Relaxed crystal structures

Li3MoO3F3 (R3), relaxed in r2SCAN:
{"group": "R3", "cell": {"a": 5.04, "c": 13.866}, "sites": [["Mo", "3a", 0, 0, 0], ["Li", "3a", 0, 0, 0.4903], ["Li", "3a", 0, 0, 0.2784], ["Li", "3a", 0, 0, 0.7844], ["O", "9b", 0.022, 0.3264, 0.0514], ["F", "9b", 0.2959, 0.2924, 0.8897]]}

Li7MgMoO6F3 (P312), relaxed in r2SCAN:
{"group": "P312", "cell": {"a": 5.049, "c": 7.061}, "sites": [["Mo", "1a", 0, 0, 0], ["Mg", "1c", "1/3", "2/3", 0], ["Li", "1e", "2/3", "1/3", 0], ["Li", "6l", 0.6674, 0.004, 0.3392], ["O", "6l", 0.3071, -0.0077, 0.1567], ["F", "1b", 0, 0, 0.5], ["F", "1d", "1/3", "2/3", 0.5], ["F", "1f", "2/3", "1/3", 0.5]]}

Li5Mg3MoO8F (P31m), relaxed in r2SCAN:
{"group": "P31m", "cell": {"a": 5.126, "c": 7.119}, "sites": [["Mo", "1a", 0, 0, 0.98], ["Li", "2b", "1/3", "2/3", 0.0092], ["O", "3c", 0.3072, 0, 0.168], ["Mg", "3c", 0.6522, 0, 0.3419], ["F", "1a", 0, 0, 0.4946], ["O", "2b", "1/3", "2/3", 0.4968], ["Li", "3c", 0.3817, 0, 0.6627], ["O", "3c", 0.6913, 0, 0.8536]]}

Li5Mg3MoO8F (P1), relaxed in r2SCAN:
{"group": "P1", "cell": {"a": 5.134, "b": 5.072, "c": 6.532, "alpha": 97.57, "beta": 104.15, "gamma": 81.7}, "sites": [["Mo", "1a", 0.005, 0.985, 0.997], ["Mg", "1a", 0.5581, 0.1318, 0.2381], ["Mg", "1a", 0.1144, 0.2284, 0.4576], ["Mg", "1a", 0.672, 0.3428, 0.674], ["Li", "1a", 0.2442, 0.4451, 0.9147], ["Li", "1a", 0.8056, 0.5453, 0.1439], ["Li", "1a", 0.3723, 0.6839, 0.3524], ["Li", "1a", 0.8423, 0.7872, 0.5401], ["Li", "1a", 0.4434, 0.9077, 0.768], ["O", "1a", 0.0503, 0.1161, 0.7443], ["O", "1a", 0.9385, 0.9094, 0.2601], ["O", "1a", 0.6505, 0.2153, 0.957], ["O", "1a", 0.3547, 0.8067, 0.0534], ["O", "1a", 0.1661, 0.3078, 0.1635], ["O", "1a", 0.8452, 0.6895, 0.8496], ["O", "1a", 0.7405, 0.4449, 0.4073], ["O", "1a", 0.4893, 0.023, 0.5063], ["F", "1a", 0.2971, 0.5501, 0.6288]]}

Li5Mg3MoO8F (P1), relaxed in r2SCAN:
{"group": "P1", "cell": {"a": 5.108, "b": 5.019, "c": 6.618, "alpha": 98.44, "beta": 105.42, "gamma": 80.94}, "sites": [["Mo", "1a", 0, 0.985, 0.995], ["Li", "1a", 0.5593, 0.1124, 0.2396], ["Mg", "1a", 0.1074, 0.214, 0.4509], ["Mg", "1a", 0.6744, 0.3254, 0.6631], ["Li", "1a", 0.247, 0.4257, 0.912], ["Li", "1a", 0.7868, 0.5417, 0.1335], ["Mg", "1a", 0.3608, 0.6606, 0.3338], ["Li", "1a", 0.8489, 0.7821, 0.5462], ["Li", "1a", 0.4452, 0.9005, 0.7766], ["O", "1a", 0.0573, 0.1059, 0.7422], ["O", "1a", 0.9611, 0.8877, 0.2561], ["O", "1a", 0.6539, 0.2082, 0.9461], ["O", "1a", 0.3584, 0.7858, 0.0481], ["O", "1a", 0.1647, 0.3097, 0.1656], ["O", "1a", 0.843, 0.683, 0.8441], ["O", "1a", 0.7329, 0.4406, 0.4035], ["O", "1a", 0.4859, 0.0023, 0.5061], ["F", "1a", 0.2923, 0.5436, 0.6084]]}

Li5Mg3MoO8F (R3), relaxed in r2SCAN:
{"group": "R3", "cell": {"a": 5.121, "c": 21.607}, "sites": [["Mo", "3a", 0, 0, 0.9933], ["Li", "3a", 0, 0, 0.337], ["Li", "3a", 0, 0, 0.6666], ["O", "9b", 0.307, -0.0083, 0.0549], ["Mg", "9b", 0.6793, 0.0136, 0.1129], ["O", "3a", 0, 0, 0.1664], ["O", "3a", 0, 0, 0.8298], ["F", "3a", 0, 0, 0.495], ["Li", "9b", 0.3007, -0.0388, 0.8851], ["O", "9b", 0.6956, 0.0054, 0.9509]]}

Li6MgMoO6F2 (Fm-3m), relaxed in r2SCAN:
{"group": "Fm-3m", "cell": {"a": 8.098}, "sites": [["Mo", "4a", 0, 0, 0], ["Mg", "4b", 0.5, 0.5, 0.5], ["Li", "24d", 0, 0.25, 0.25], ["O", "24e", 0.238, 0, 0], ["F", "8c", 0.25, 0.25, 0.25]]}

Li6AlMoO7F (F-43m), relaxed in r2SCAN:
{"group": "F-43m", "cell": {"a": 7.905}, "sites": [["Mo", "4a", 0, 0, 0], ["Al", "4b", 0.5, 0.5, 0.5], ["Li", "24g", 0.0115, 0.25, 0.25], ["O", "24f", 0.2473, 0, 0], ["O", "4c", 0.25, 0.25, 0.25], ["F", "4d", 0.75, 0.75, 0.75]]}

Li6BeMoO6F2 (Fm-3m), relaxed in r2SCAN:
{"group": "Fm-3m", "cell": {"a": 7.875}, "sites": [["Mo", "4a", 0, 0, 0], ["Be", "4b", 0.5, 0.5, 0.5], ["Li", "24d", 0, 0.25, 0.25], ["O", "24e", 0.2462, 0, 0], ["F", "8c", 0.25, 0.25, 0.25]]}

Li6MgMoO6F2 (Immm), relaxed in r2SCAN:
{"group": "Immm", "cell": {"a": 5.845, "b": 5.831, "c": 8.145}, "sites": [["Mo", "2a", 0, 0, 0], ["Mg", "2b", 0, 0.5, 0.5], ["Li", "2c", 0.5, 0.5, 0], ["Li", "2d", 0.5, 0, 0.5], ["Li", "8k", 0.25, 0.25, 0.25], ["O", "4i", 0, 0, 0.233], ["O", "8n", 0.2376, 0.232, 0], ["F", "4j", 0.5, 0, 0.2454]]}
